Relaxed crystal structures

Ag2CdSnTe3S (P1), relaxed in r2SCAN+rVV10:
{"group": "P1", "cell": {"a": 6.338, "b": 6.279, "c": 7.666, "alpha": 64.68, "beta": 65.59, "gamma": 89.35}, "sites": [["Ag", "1a", 0.01, 0.01, 0.02], ["Ag", "1a", 0.7731, 0.2282, 0.4678], ["Cd", "1a", 0.4778, 0.4687, 0.0025], ["Sn", "1a", 0.2379, 0.7544, 0.4863], ["S", "1a", 0.1347, 0.1056, 0.2522], ["Te", "1a", 0.6264, 0.6316, 0.2331], ["Te", "1a", 0.8738, 0.3564, 0.7374], ["Te", "1a", 0.3634, 0.8759, 0.7422]]}
